Relaxed surfaces of Sc16O15 (R-3m)

Miller indices refer to the conventional cell with roughly a = 6.3 Å, c = 31.1 Å. A slab's termination, or an adsorbate's site, needn't be the most stable one. Unless it was free, the lattice is the bulk crystal's, which may come from another functional.

A (10-14) slab (30 O and 32 Sc atoms), relaxed in RPBE with the first 31 atoms held:
62
Lattice="6.3916 0 0 0 12.7751 0 0 0 21.7175" pbc="T T F"
O 1.614 4.785 6.126
O 4.778 4.785 6.126
O 1.613 7.992 6.145
O 4.779 7.992 6.145
O 1.589 1.594 6.198
O 4.803 1.594 6.198
O 1.595 11.185 6.182
O 4.796 11.185 6.182
Sc 0 3.239 6.328
Sc 3.196 3.207 6.295
Sc 0 6.385 6.286
Sc 3.196 6.387 6.335
Sc 0 9.552 6.317
Sc 3.196 9.58 6.307
Sc 0 12.77 6.294
Sc 3.196 12.764 6.293
O 0 0 8.485
O 3.196 0 8.485
Sc 1.599 1.608 8.493
Sc 4.793 1.608 8.493
O 0 3.164 8.495
O 3.196 3.174 8.471
Sc 1.612 4.768 8.479
Sc 4.779 4.768 8.479
O 3.196 6.388 8.485
Sc 1.612 8.007 8.491
Sc 4.779 8.007 8.491
O 0 9.611 8.476
O 3.196 9.601 8.499
Sc 1.599 11.167 8.478
Sc 4.793 11.167 8.478
O 1.573 1.605 10.727
O 4.818 1.605 10.727
Sc 3.196 3.177 10.721
O 1.612 4.787 10.749
O 4.78 4.787 10.749
Sc 0 9.543 10.728
O 1.572 11.169 10.741
O 4.82 11.169 10.741
Sc 0 0.016 10.819
Sc 3.196 0.016 10.834
Sc 0 3.222 10.775
Sc 0 6.38 10.834
Sc 3.196 6.379 10.75
O 1.625 7.994 10.766
O 4.767 7.994 10.766
Sc 3.196 9.602 10.754
Sc 1.585 7.972 12.925
Sc 4.807 7.972 12.925
Sc 1.617 11.208 12.925
Sc 4.775 11.208 12.925
Sc 1.579 1.548 12.961
Sc 4.813 1.548 12.961
O 0 3.193 13.042
Sc 1.557 4.834 12.963
Sc 4.835 4.834 12.963
O 0 9.591 13.027
O 3.196 9.581 13.048
O 3.196 6.418 13.052
O 0 12.746 13.126
O 0 6.419 13.153
O 3.196 12.747 13.153

A (10-14) slab with H added as an adsorbate (1 H, 30 O and 32 Sc atoms), relaxed in RPBE with the first 31 atoms held:
63
Lattice="6.3916 0 0 0 12.7751 0 0 0 21.7175" pbc="T T F"
O 0 6.411 6.115
O 0 12.746 6.138
O 3.196 12.735 6.141
O 0 3.193 6.185
O 3.196 6.414 6.179
O 0 9.587 6.186
O 3.196 9.589 6.191
Sc 1.575 1.554 6.274
Sc 4.817 1.554 6.274
Sc 1.561 4.827 6.27
Sc 4.831 4.827 6.27
Sc 1.588 7.972 6.298
Sc 4.804 7.972 6.298
Sc 1.604 11.195 6.302
Sc 4.788 11.195 6.302
Sc 0 6.394 8.447
Sc 0 0.008 8.465
Sc 3.196 0.026 8.454
O 1.577 1.587 8.494
O 4.815 1.587 8.494
Sc 0 3.201 8.466
Sc 3.196 3.183 8.499
O 1.598 4.789 8.473
O 4.794 4.789 8.473
Sc 3.196 6.376 8.48
O 1.619 7.991 8.452
O 4.772 7.991 8.452
Sc 0 9.552 8.493
Sc 3.196 9.569 8.482
O 1.598 11.176 8.473
O 4.794 11.176 8.473
Sc 1.612 1.599 10.715
Sc 4.78 1.599 10.715
O 0 3.129 10.713
O 3.196 6.392 10.716
Sc 1.59 8 10.745
Sc 4.802 8 10.745
O 0 9.638 10.725
Sc 1.599 11.172 10.714
Sc 4.793 11.172 10.714
O 0 0.011 10.775
O 3.196 3.18 10.753
Sc 1.602 4.773 10.755
Sc 4.79 4.773 10.755
O 3.196 9.593 10.757
O 3.196 12.766 10.772
Sc 3.196 3.213 12.916
Sc 0 3.263 12.865
Sc 0 6.388 12.931
Sc 3.196 6.381 12.879
Sc 0 9.519 12.872
Sc 3.196 9.565 12.912
Sc 0 12.764 12.92
O 1.587 1.584 12.981
O 4.805 1.584 12.981
O 1.595 11.186 12.984
O 4.796 11.186 12.984
O 1.622 4.778 13.122
O 4.77 4.778 13.122
O 1.624 7.995 13.111
O 4.767 7.995 13.111
Sc 3.196 -0.001 13.178
H 3.196 0.02 15.086

A (10-14) slab with H added as an adsorbate (1 H, 30 O and 32 Sc atoms), relaxed in RPBE with the first 31 atoms held:
63
Lattice="6.3916 0 0 0 12.7751 0 0 0 21.7175" pbc="T T F"
O 1.614 4.785 6.126
O 4.778 4.785 6.126
O 1.613 7.992 6.145
O 4.779 7.992 6.145
O 1.589 1.594 6.198
O 4.803 1.594 6.198
O 1.595 11.185 6.182
O 4.796 11.185 6.182
Sc 0 3.239 6.328
Sc 3.196 3.207 6.295
Sc 0 6.385 6.286
Sc 3.196 6.387 6.335
Sc 0 9.552 6.317
Sc 3.196 9.58 6.307
Sc 0 12.77 6.294
Sc 3.196 12.764 6.293
O 0 0 8.485
O 3.196 0 8.485
Sc 1.599 1.608 8.493
Sc 4.793 1.608 8.493
O 0 3.164 8.495
O 3.196 3.174 8.471
Sc 1.612 4.768 8.479
Sc 4.779 4.768 8.479
O 3.196 6.388 8.485
Sc 1.612 8.007 8.491
Sc 4.779 8.007 8.491
O 0 9.611 8.476
O 3.196 9.601 8.499
Sc 1.599 11.167 8.478
Sc 4.793 11.167 8.478
O 1.573 1.586 10.735
O 4.817 1.588 10.742
Sc 3.191 3.172 10.706
O 1.615 4.785 10.737
O 4.775 4.782 10.744
Sc 3.194 6.377 10.738
Sc 3.207 9.598 10.705
Sc 6.383 9.556 10.696
Sc 3.197 0.024 10.75
Sc 6.389 0.011 10.764
Sc 0.002 3.214 10.767
Sc 0.001 6.379 10.836
O 1.624 8.01 10.766
O 4.768 8 10.772
O 1.588 11.169 10.779
O 4.804 11.18 10.789
Sc 1.57 1.575 12.938
Sc 1.551 4.837 12.945
Sc 4.838 4.84 12.949
Sc 1.582 7.956 12.898
Sc 4.811 7.965 12.915
Sc 1.603 11.204 12.924
Sc 4.821 1.573 12.953
O 0.014 9.59 12.97
O 3.185 9.585 12.96
O 0 12.739 13.036
O 3.196 12.735 13.028
O 6.385 3.192 13.064
O 3.197 6.427 13.054
O 6.39 6.426 13.164
Sc 4.791 11.179 13.186
H 4.786 11.029 15.079

A (10-14) slab with H added as an adsorbate (1 H, 30 O and 32 Sc atoms), relaxed in RPBE with the first 31 atoms held:
63
Lattice="6.3916 0 0 0 12.7751 0 0 0 21.7175" pbc="T T F"
O 0 6.411 6.115
O 0 12.746 6.138
O 3.196 12.735 6.141
O 0 3.193 6.185
O 3.196 6.414 6.179
O 0 9.587 6.186
O 3.196 9.589 6.191
Sc 1.575 1.554 6.274
Sc 4.817 1.554 6.274
Sc 1.561 4.827 6.27
Sc 4.831 4.827 6.27
Sc 1.588 7.972 6.298
Sc 4.804 7.972 6.298
Sc 1.604 11.195 6.302
Sc 4.788 11.195 6.302
Sc 0 6.394 8.447
Sc 0 0.008 8.465
Sc 3.196 0.026 8.454
O 1.577 1.587 8.494
O 4.815 1.587 8.494
Sc 0 3.201 8.466
Sc 3.196 3.183 8.499
O 1.598 4.789 8.473
O 4.794 4.789 8.473
Sc 3.196 6.376 8.48
O 1.619 7.991 8.452
O 4.772 7.991 8.452
Sc 0 9.552 8.493
Sc 3.196 9.569 8.482
O 1.598 11.176 8.473
O 4.794 11.176 8.473
O 0 3.157 10.69
O 3.196 6.401 10.733
Sc 1.593 7.998 10.742
Sc 4.798 7.998 10.742
O 0 9.653 10.726
Sc 1.62 11.175 10.67
Sc 4.771 11.175 10.67
O 0 12.756 10.74
O 3.196 0.013 10.817
Sc 1.592 1.611 10.753
Sc 4.8 1.611 10.753
O 3.196 3.177 10.758
Sc 1.602 4.773 10.766
Sc 4.79 4.773 10.766
O 3.196 9.583 10.83
O 1.496 11.189 12.84
O 4.896 11.189 12.84
Sc 0 0.048 12.886
Sc 0 3.246 12.872
Sc 3.196 3.196 12.935
Sc 0 6.392 12.93
Sc 3.196 6.404 12.897
Sc 0 9.511 12.864
O 1.608 1.562 13.074
O 4.784 1.562 13.074
O 1.628 4.787 13.118
O 4.764 4.787 13.118
O 1.631 8.038 13.114
O 4.761 8.038 13.114
Sc 3.196 9.695 13.079
Sc 3.196 12.653 13.093
H 3.196 11.197 14.636

A (10-14) slab with OH added as an adsorbate (1 H, 31 O and 32 Sc atoms), relaxed in RPBE with the first 31 atoms held:
64
Lattice="6.3916 0 0 0 12.7751 0 0 0 21.7175" pbc="T T F"
O 1.614 4.785 6.126
O 4.778 4.785 6.126
O 1.613 7.992 6.145
O 4.779 7.992 6.145
O 1.589 1.594 6.198
O 4.803 1.594 6.198
O 1.595 11.185 6.182
O 4.796 11.185 6.182
Sc 0 3.239 6.328
Sc 3.196 3.207 6.295
Sc 0 6.385 6.286
Sc 3.196 6.387 6.335
Sc 0 9.552 6.317
Sc 3.196 9.58 6.307
Sc 0 12.77 6.294
Sc 3.196 12.764 6.293
O 0 0 8.485
O 3.196 0 8.485
Sc 1.599 1.608 8.493
Sc 4.793 1.608 8.493
O 0 3.164 8.495
O 3.196 3.174 8.471
Sc 1.612 4.768 8.479
Sc 4.779 4.768 8.479
O 3.196 6.388 8.485
Sc 1.612 8.007 8.491
Sc 4.779 8.007 8.491
O 0 9.611 8.476
O 3.196 9.601 8.499
Sc 1.599 11.167 8.478
Sc 4.793 11.167 8.478
Sc 3.196 0.053 10.714
Sc 3.196 3.14 10.746
O 1.627 4.782 10.746
O 4.765 4.782 10.746
Sc 3.196 6.367 10.712
O 1.635 7.984 10.742
O 4.757 7.984 10.742
Sc 0 9.552 10.745
Sc 3.196 9.593 10.738
O 1.598 11.193 10.741
O 4.794 11.193 10.741
Sc 0 0 10.759
O 1.539 1.586 10.799
O 4.853 1.586 10.799
Sc 0 3.238 10.774
Sc 0 6.384 10.825
Sc 1.543 4.884 12.945
Sc 4.848 4.884 12.945
Sc 1.572 8 12.904
Sc 4.82 8 12.904
Sc 1.584 11.137 12.887
Sc 4.807 11.137 12.887
O 3.196 12.614 12.895
O 0 0.005 13.022
O 3.196 6.448 12.982
Sc 1.681 1.589 13.104
Sc 4.711 1.589 13.104
O 0 3.182 13.054
O 0 9.601 13.109
O 3.196 9.591 13.054
O 0 6.449 13.163
O 3.196 1.777 14.64
H 3.196 2.702 14.958

A (10-14) slab with OH added as an adsorbate (1 H, 31 O and 32 Sc atoms), relaxed in RPBE with the first 31 atoms held:
64
Lattice="6.3916 0 0 0 12.7751 0 0 0 21.7175" pbc="T T F"
O 0 6.411 6.115
O 0 12.746 6.138
O 3.196 12.735 6.141
O 0 3.193 6.185
O 3.196 6.414 6.179
O 0 9.587 6.186
O 3.196 9.589 6.191
Sc 1.575 1.554 6.274
Sc 4.817 1.554 6.274
Sc 1.561 4.827 6.27
Sc 4.831 4.827 6.27
Sc 1.588 7.972 6.298
Sc 4.804 7.972 6.298
Sc 1.604 11.195 6.302
Sc 4.788 11.195 6.302
Sc 0 6.394 8.447
Sc 0 0.008 8.465
Sc 3.196 0.026 8.454
O 1.577 1.587 8.494
O 4.815 1.587 8.494
Sc 0 3.201 8.466
Sc 3.196 3.183 8.499
O 1.598 4.789 8.473
O 4.794 4.789 8.473
Sc 3.196 6.376 8.48
O 1.619 7.991 8.452
O 4.772 7.991 8.452
Sc 0 9.552 8.493
Sc 3.196 9.569 8.482
O 1.598 11.176 8.473
O 4.794 11.176 8.473
Sc 1.602 1.6 10.71
Sc 4.79 1.6 10.711
O 0 3.138 10.721
O 3.196 3.166 10.746
O 3.196 6.392 10.704
Sc 1.603 8.004 10.745
Sc 4.789 8.004 10.745
O 0 9.634 10.736
Sc 1.592 11.171 10.701
Sc 4.8 11.171 10.701
O 0 0.005 10.825
Sc 1.615 4.77 10.754
Sc 4.777 4.77 10.754
O 3.196 9.606 10.763
O 3.196 12.766 10.769
Sc 3.196 0 12.902
Sc 3.196 3.235 12.904
Sc 0 3.256 12.876
Sc 3.196 6.383 12.878
Sc 0 9.523 12.887
Sc 3.196 9.541 12.91
O 1.599 1.58 12.967
O 4.793 1.58 12.967
Sc 0 6.39 12.955
O 1.603 11.197 12.956
O 4.789 11.197 12.957
O 1.611 4.779 13.12
O 4.781 4.779 13.12
O 1.613 7.994 13.111
O 4.778 7.994 13.111
Sc 0 12.771 13.289
O 0.002 12.764 15.208
H 6.375 12.742 16.169

A (10-14) slab with OH added as an adsorbate (1 H, 31 O and 32 Sc atoms), relaxed in RPBE with the first 31 atoms held:
64
Lattice="6.3916 0 0 0 12.7751 0 0 0 21.7175" pbc="T T F"
O 1.614 4.785 6.126
O 4.778 4.785 6.126
O 1.613 7.992 6.145
O 4.779 7.992 6.145
O 1.589 1.594 6.198
O 4.803 1.594 6.198
O 1.595 11.185 6.182
O 4.796 11.185 6.182
Sc 0 3.239 6.328
Sc 3.196 3.207 6.295
Sc 0 6.385 6.286
Sc 3.196 6.387 6.335
Sc 0 9.552 6.317
Sc 3.196 9.58 6.307
Sc 0 12.77 6.294
Sc 3.196 12.764 6.293
O 0 0 8.485
O 3.196 0 8.485
Sc 1.599 1.608 8.493
Sc 4.793 1.608 8.493
O 0 3.164 8.495
O 3.196 3.174 8.471
Sc 1.612 4.768 8.479
Sc 4.779 4.768 8.479
O 3.196 6.388 8.485
Sc 1.612 8.007 8.491
Sc 4.779 8.007 8.491
O 0 9.611 8.476
O 3.196 9.601 8.499
Sc 1.599 11.167 8.478
Sc 4.793 11.167 8.478
Sc 3.196 0.023 10.738
Sc 6.391 0.011 10.749
O 1.575 1.581 10.741
O 4.813 1.586 10.746
Sc 3.185 3.172 10.703
O 1.614 4.789 10.738
O 4.775 4.78 10.748
Sc 3.191 6.378 10.736
Sc 3.21 9.597 10.704
Sc 6.38 9.554 10.694
Sc 0.008 3.212 10.764
Sc 0.002 6.38 10.834
O 1.625 8.013 10.768
O 4.766 7.997 10.769
O 1.589 11.166 10.782
O 4.805 11.181 10.827
Sc 1.575 1.587 12.942
Sc 4.821 1.579 12.948
Sc 1.552 4.834 12.948
Sc 1.58 7.948 12.9
Sc 4.811 7.956 12.908
Sc 1.602 11.201 12.91
Sc 4.836 4.837 12.953
O 0.01 9.592 12.965
O 3.187 9.587 12.952
O 3.199 12.728 13.01
O 6.387 12.74 13.013
O 6.378 3.19 13.062
O 3.196 6.422 13.051
O 6.388 6.418 13.161
Sc 4.79 11.169 13.29
O 4.799 11.049 15.224
H 4.616 11.49 16.06

A (10-14) slab (30 O and 32 Sc atoms), relaxed in RPBE with the first 31 atoms held:
62
Lattice="6.3916 0 0 0 12.7751 0 0 0 21.7175" pbc="T T F"
O 0 6.411 6.115
O 0 12.746 6.138
O 3.196 12.735 6.141
O 0 3.193 6.185
O 3.196 6.414 6.179
O 0 9.587 6.186
O 3.196 9.589 6.191
Sc 1.575 1.554 6.274
Sc 4.817 1.554 6.274
Sc 1.561 4.827 6.27
Sc 4.831 4.827 6.27
Sc 1.588 7.972 6.298
Sc 4.804 7.972 6.298
Sc 1.604 11.195 6.302
Sc 4.788 11.195 6.302
Sc 0 6.394 8.447
Sc 0 0.008 8.465
Sc 3.196 0.026 8.454
O 1.577 1.587 8.494
O 4.815 1.587 8.494
Sc 0 3.201 8.466
Sc 3.196 3.183 8.499
O 1.598 4.789 8.473
O 4.794 4.789 8.473
Sc 3.196 6.376 8.48
O 1.619 7.991 8.452
O 4.772 7.991 8.452
Sc 0 9.552 8.493
Sc 3.196 9.569 8.482
O 1.598 11.176 8.473
O 4.794 11.176 8.473
O 0 0.01 10.717
O 0 3.145 10.703
O 3.196 3.186 10.737
O 3.196 6.391 10.712
Sc 1.595 7.999 10.744
Sc 4.797 7.999 10.744
O 0 9.621 10.72
O 3.196 9.591 10.746
O 3.195 12.763 10.72
Sc 1.603 1.594 10.764
Sc 4.788 1.594 10.764
Sc 1.606 4.774 10.753
Sc 4.786 4.775 10.753
Sc 1.59 11.177 10.762
Sc 4.801 11.177 10.762
Sc 3.195 0.001 12.91
Sc 0 3.237 12.876
Sc 3.196 3.2 12.917
Sc 0.001 6.387 12.941
Sc 3.196 6.385 12.874
Sc 0 9.543 12.892
Sc 3.196 9.582 12.923
Sc 6.391 12.768 12.913
O 1.589 1.598 13.059
O 4.801 1.598 13.059
O 1.62 4.781 13.104
O 4.773 4.781 13.104
O 1.622 7.994 13.088
O 4.77 7.994 13.088
O 1.596 11.178 13.053
O 4.795 11.178 13.054
